Relaxed structures from a DFT study of interstitial H in amorphous In-Ga oxide (In:Ga = 1:1)

They can include metastable forms and reference structures, such as a clean host or a free molecule. Learned potentials proposed many of the starting structures, and made any amorphous part.

A periodic cell (Ga36HIn36O108, charge -1), relaxed in r2SCAN:
181
Lattice="13.2311 0 0 0 13.2311 0 0 0 13.2311" pbc="T T T"
O 8.008 9.645 0.014
In 3.018 0.744 0.107
Ga 0.856 3.452 0.082
O 6.673 3.909 0.119
In 11.263 1.097 0.248
O 6.863 6.732 0.217
O 9.092 5.054 0.305
O 2.983 11.764 0.284
In 4.8 10.685 0.353
In 10.965 4.346 0.827
O 12.569 5.554 0.89
O 4.314 8.643 0.866
O 12.745 2.581 1.018
O 1.852 4.573 1.088
O 9.279 11.775 1.069
Ga 0.249 9.11 1.225
Ga 7.586 5.176 1.345
O 4.627 5.738 1.321
O 1.835 7.614 1.287
O 6.257 11.596 1.536
O 12.298 13.065 1.48
In 5.972 2.503 1.57
O 11.848 10.089 1.667
O 1.983 0.828 1.89
O 9.796 1.344 1.87
In 5.638 7.449 1.995
In 7.881 10.362 2.036
Ga 3.409 4.628 2.076
O 4.076 2.941 2.328
Ga 2.998 8.854 2.337
O 1.51 9.966 2.309
In 0.751 6.034 2.383
Ga 9.381 12.884 2.537
O 4.211 0.089 2.565
In 2.454 11.908 2.611
O 7.169 3.882 2.717
Ga 12.131 11.599 2.697
In 0.121 1.194 2.763
O 10.421 4.083 2.836
O 7.241 6.364 2.787
O 12.922 7.955 2.798
Ga 11.098 8.737 2.841
O 3.997 10.432 2.771
Ga 5.944 12.738 2.943
O 9.351 9.3 2.979
O 6.685 1.238 3.101
O 6.651 8.961 3.209
Ga 3.265 1.564 3.309
O 10.353 6.977 3.328
Ga 10.312 2.346 3.361
O 2.47 5.332 3.497
O 7.944 12.136 3.491
O 0.465 12.222 3.531
O 4.043 7.854 3.639
O 10.707 12.321 3.697
O 1.613 2.207 4.024
Ga 11.024 5.431 4.001
In 8.454 7.7 4.013
Ga 6.652 5.012 4.139
O 12.853 5.383 4.053
O 11.884 1.781 4.168
O 11.864 9.873 4.253
In 5.135 9.8 4.421
Ga 0.141 8.668 4.507
O 9.242 1.571 4.65
Ga 7.407 1.841 4.741
O 4.866 5.054 4.697
Ga 3.416 6.377 4.687
O 5.546 11.984 4.669
O 2.657 12.421 4.807
O 4.214 1.567 5.022
O 1.549 7.283 4.971
O 7.683 6.121 5.263
O 1.285 9.849 5.315
Ga 1.063 11.667 5.375
In 10.966 0.264 5.461
O 6.903 3.492 5.475
In 7.593 12.032 5.566
Ga 4.21 12.993 5.556
Ga 1.438 2.758 5.72
O 10.566 4.782 5.651
Ga 0.204 6.094 5.662
O 12.319 7.725 5.826
O 9.295 8.526 5.831
In 4.744 3.383 6.034
In 10.764 10.04 5.956
O 6.953 10.053 6.005
O 12.685 12.35 6.037
O 6.944 0.711 6.126
O 0.184 4 6.323
O 4.144 9.778 6.252
In 8.614 4.733 6.448
O 9.613 11.877 6.402
O 3.54 6.77 6.525
In 2.46 8.616 6.601
O 2.754 3.585 6.758
In 11.487 3.336 6.949
O 1.461 1.344 6.998
Ga 7.99 8.78 7.052
O 11.73 1.262 7.241
O 9.44 3.006 7.288
Ga 0.088 0.172 7.441
O 4.538 12.594 7.353
O 0.494 6.42 7.477
O 1.486 11.616 7.477
In 5.601 10.389 7.611
Ga 12.637 7.985 7.687
O 11.938 9.88 7.671
O 4.686 2.358 7.975
O 6.551 8.265 8.046
O 7.198 12.016 8.056
In 6.124 0.682 8.157
Ga 2.816 2.066 8.192
O 8.701 5.859 8.16
O 1.073 8.937 8.22
Ga 8.979 11.636 8.237
In 0.903 4.6 8.326
Ga 3.898 6.284 8.261
O 5.478 5.269 8.368
O 8.903 9.754 8.351
Ga 0.187 10.739 8.674
O 7.082 2.495 8.849
O 12.071 4.247 8.816
In 3.057 11.979 8.841
O 11.349 7.582 8.949
Ga 8.9 2.608 8.955
O 3.745 8.026 8.954
O 13.019 12.589 9.084
O 2.649 5.345 9.209
In 7.086 6.554 9.271
Ga 5.798 3.72 9.366
O 4.689 10.646 9.449
O 10.335 11.642 9.393
O 2.655 0.664 9.48
O 1.664 2.921 9.471
O 9.374 0.931 9.564
In 10.214 5.975 9.618
In 10.624 9.487 9.578
H 7.341 9.561 9.788
In 11.339 0.119 10.004
In 1.952 8.691 10.127
O 9.633 3.8 10.154
O 12.69 9.783 10.239
O 5.715 0.261 10.27
Ga 4.923 8.765 10.258
O 1.913 10.862 10.273
O 8.783 7.378 10.447
O 6.969 4.742 10.648
O 6.777 9.611 10.584
Ga 1.296 1.338 10.686
O 12.648 1.627 10.752
O 4.754 3.121 10.782
In 11.805 3.57 10.831
O 5.859 7.245 10.902
In 2.678 4.133 10.963
In 5.936 11.587 11.204
Ga 8.696 0.44 11.252
O 11.234 5.562 11.384
O 1.373 7.255 11.447
Ga 5.723 1.664 11.488
O 3.581 8.963 11.535
O 8.019 12.004 11.486
O 0.471 4.382 11.713
O 10.442 10.033 11.732
O 7.606 1.812 11.797
O 10.389 0 11.947
O 1.507 0 11.953
In 8.487 3.759 11.96
O 3.659 5.563 12.006
In 7.677 8.052 12.024
Ga 12.243 9.751 12.054
Ga 1.753 11.435 12.069
O 2.122 2.439 12.247
In 5.651 5.422 12.24
In 12.9 6.414 12.223
O 10.56 2.907 12.562
Ga 9.16 11.03 12.617
In 3.036 7.345 12.814
O 0.492 10.441 12.899
O 12.406 8.238 13.099
O 5.031 1.339 13.166

A periodic cell (Ga36HIn36O108, charge -1), relaxed in HSE06:
181
Lattice="13.2311 0 0 0 13.2311 0 0 0 13.2311" pbc="T T T"
O 8.002 9.629 0.005
In 3.022 0.747 0.1
Ga 0.868 3.459 0.079
O 6.654 3.906 0.123
In 11.272 1.131 0.248
O 6.84 6.725 0.227
O 9.069 5.044 0.314
In 4.804 10.681 0.304
O 3 11.768 0.271
In 10.954 4.388 0.825
O 12.564 5.575 0.888
O 4.322 8.655 0.874
O 12.77 2.576 1.009
O 1.838 4.566 1.12
O 9.258 11.75 1.06
Ga 0.236 9.125 1.228
Ga 7.555 5.175 1.346
O 4.631 5.727 1.35
O 1.848 7.601 1.291
O 12.31 13.087 1.455
In 5.958 2.507 1.578
O 6.228 11.55 1.552
O 11.849 10.089 1.694
O 1.999 0.823 1.882
O 9.793 1.327 1.851
In 5.615 7.442 2.018
In 7.866 10.342 2.03
Ga 3.4 4.631 2.094
O 1.528 9.979 2.247
O 4.073 2.943 2.342
Ga 2.996 8.856 2.333
In 0.75 6.042 2.389
Ga 9.377 12.867 2.513
O 4.207 0.079 2.575
In 2.465 11.903 2.606
In 0.14 1.204 2.734
O 7.152 3.88 2.713
Ga 12.142 11.631 2.653
O 10.446 4.072 2.826
O 7.219 6.357 2.792
O 12.93 7.968 2.808
O 3.97 10.42 2.818
Ga 11.091 8.738 2.861
O 9.326 9.243 2.92
Ga 5.936 12.724 2.935
O 6.682 1.226 3.088
O 6.639 8.95 3.226
Ga 3.268 1.556 3.309
Ga 10.316 2.331 3.334
O 10.361 6.965 3.349
O 2.467 5.345 3.51
O 7.946 12.124 3.475
O 0.474 12.211 3.505
O 4.031 7.844 3.642
O 10.714 12.317 3.661
O 1.618 2.187 4.029
Ga 11.033 5.416 4.006
In 8.452 7.672 3.996
O 11.887 1.752 4.114
Ga 6.647 4.99 4.149
O 12.858 5.399 4.061
O 11.818 9.829 4.294
In 5.127 9.796 4.423
Ga 0.107 8.649 4.538
O 9.249 1.567 4.629
Ga 7.414 1.828 4.731
O 4.868 5.047 4.725
Ga 3.418 6.375 4.702
O 5.551 11.977 4.664
O 2.654 12.413 4.807
O 4.216 1.549 5.018
O 1.535 7.28 5.007
O 7.705 6.085 5.247
O 1.269 9.842 5.299
In 10.987 0.248 5.414
Ga 1.06 11.659 5.351
O 6.898 3.469 5.468
In 7.601 12.031 5.541
Ga 4.211 12.978 5.548
Ga 1.442 2.747 5.721
O 10.576 4.763 5.652
Ga 0.201 6.083 5.684
O 9.245 8.523 5.809
O 12.31 7.704 5.861
In 4.747 3.353 6.02
In 10.73 9.996 5.989
O 6.944 10.084 6.032
O 12.709 12.361 6.019
O 6.962 0.694 6.119
O 0.194 3.991 6.324
O 4.152 9.757 6.253
O 9.614 11.866 6.375
In 8.637 4.747 6.461
O 3.529 6.781 6.538
In 2.449 8.627 6.587
O 2.768 3.558 6.751
O 1.455 1.345 7.005
In 11.492 3.336 6.959
Ga 7.973 8.803 7.054
O 11.725 1.269 7.165
O 9.447 3.039 7.317
O 4.544 12.584 7.347
Ga 0.068 0.192 7.421
O 0.453 6.385 7.505
O 1.5 11.58 7.488
In 5.582 10.432 7.604
Ga 12.635 7.966 7.716
O 11.946 9.877 7.666
O 4.697 2.341 7.957
O 6.569 8.29 8.081
O 7.206 12.032 8.081
In 6.132 0.686 8.153
Ga 2.829 2.059 8.186
O 8.691 5.858 8.181
O 1.078 8.912 8.222
Ga 8.983 11.647 8.209
In 0.908 4.577 8.33
Ga 3.888 6.289 8.271
O 8.959 9.767 8.302
O 5.47 5.282 8.404
Ga 0.191 10.742 8.652
O 12.107 4.181 8.821
In 3.048 11.977 8.844
O 7.088 2.497 8.858
Ga 8.905 2.636 8.979
O 11.321 7.608 8.967
O 3.748 8.022 8.978
O 12.997 12.597 9.049
O 2.641 5.342 9.21
In 7.072 6.556 9.279
Ga 5.811 3.725 9.377
O 4.687 10.657 9.441
O 10.322 11.677 9.383
O 2.653 0.657 9.464
O 1.7 2.921 9.477
O 9.411 0.976 9.596
In 10.65 9.54 9.562
In 10.179 6.018 9.657
H 7.292 9.52 9.777
In 11.353 0.125 10.024
In 1.97 8.701 10.123
O 9.629 3.833 10.18
O 12.691 9.817 10.226
O 5.728 0.271 10.273
Ga 4.925 8.771 10.264
O 1.928 10.859 10.289
O 8.736 7.353 10.481
O 6.761 9.612 10.586
Ga 1.311 1.356 10.684
O 12.664 1.64 10.741
O 6.959 4.742 10.667
O 4.758 3.116 10.775
In 11.813 3.585 10.835
O 5.854 7.247 10.912
In 2.691 4.142 10.965
In 5.955 11.601 11.183
Ga 8.716 0.452 11.26
O 11.27 5.586 11.359
O 1.375 7.285 11.45
Ga 5.731 1.669 11.494
O 3.588 8.963 11.542
O 8.031 12.02 11.496
O 0.481 4.394 11.721
O 10.45 10.05 11.715
O 7.616 1.819 11.802
O 1.545 0.015 11.94
O 10.411 0.037 11.953
In 8.477 3.764 11.97
O 3.655 5.567 12.03
In 7.639 8.041 12.038
Ga 12.249 9.767 12.04
Ga 1.751 11.448 12.073
O 2.133 2.454 12.247
In 5.644 5.422 12.246
In 12.918 6.426 12.227
O 10.585 2.945 12.574
Ga 9.146 11.006 12.611
In 3.031 7.359 12.814
O 0.462 10.492 12.896
O 12.43 8.259 13.084
O 5.027 1.347 13.167
